Relaxed crystal structures

WTe2 (R3m), relaxed in r2SCAN+D4:
{"group": "R3m", "cell": {"a": 3.547, "c": 21.584}, "sites": [["W", "3a", 0, 0, 0], ["Te", "3a", 0, 0, 0.2502], ["Te", "3a", 0, 0, 0.4166]]}

WTe2 (P63/mmc), relaxed in r2SCAN+D4:
{"group": "P6_3/mmc", "cell": {"a": 3.541, "c": 15.685}, "sites": [["W", "2c", "1/3", "2/3", 0.25], ["Te", "4e", 0, 0, 0.1353]]}

WAs2Te2 (P3m1), relaxed in r2SCAN+D4:
{"group": "P3m1", "cell": {"a": 3.562, "c": 11.905}, "sites": [["W", "1a", 0, 0, 0], ["Te", "1b", "1/3", "2/3", 0.1504], ["Te", "1b", "1/3", "2/3", 0.8497], ["As", "1a", 0, 0, 0.4354], ["As", "1c", "2/3", "1/3", 0.5504]]}

WAs2 (C2/m), no spin, relaxed in r2SCAN+D4:
{"group": "C2/m", "cell": {"a": 9.044, "b": 3.334, "c": 7.689, "beta": 119.37}, "sites": [["W", "4i", 0.153, 0, 0.2015], ["As", "4i", 0.4035, 0, 0.1075], ["As", "4i", 0.1451, 0, 0.5318]]}

WTe2 (P63/mmc), relaxed in r2SCAN+D4:
{"group": "P6_3/mmc", "cell": {"a": 3.548, "c": 14.693}, "sites": [["W", "2b", 0, 0, 0.25], ["Te", "4f", "1/3", "2/3", 0.1278]]}

HgWTe2 (P-6m2), relaxed in r2SCAN+D4:
{"group": "P-6m2", "cell": {"a": 3.529, "c": 10.094}, "sites": [["W", "1a", 0, 0, 0], ["Te", "2h", "1/3", "2/3", 0.1787], ["Hg", "1b", 0, 0, 0.5]]}

WTe2 (P63mc), relaxed in r2SCAN+D4:
{"group": "P6_3mc", "cell": {"a": 3.544, "c": 30.073}, "sites": [["W", "2a", 0, 0, 0], ["W", "2b", "1/3", "2/3", 0.2393], ["Te", "2b", "1/3", "2/3", 0.0597], ["Te", "2b", "1/3", "2/3", 0.9402], ["Te", "2b", "1/3", "2/3", 0.6795], ["Te", "2b", "1/3", "2/3", 0.799]]}
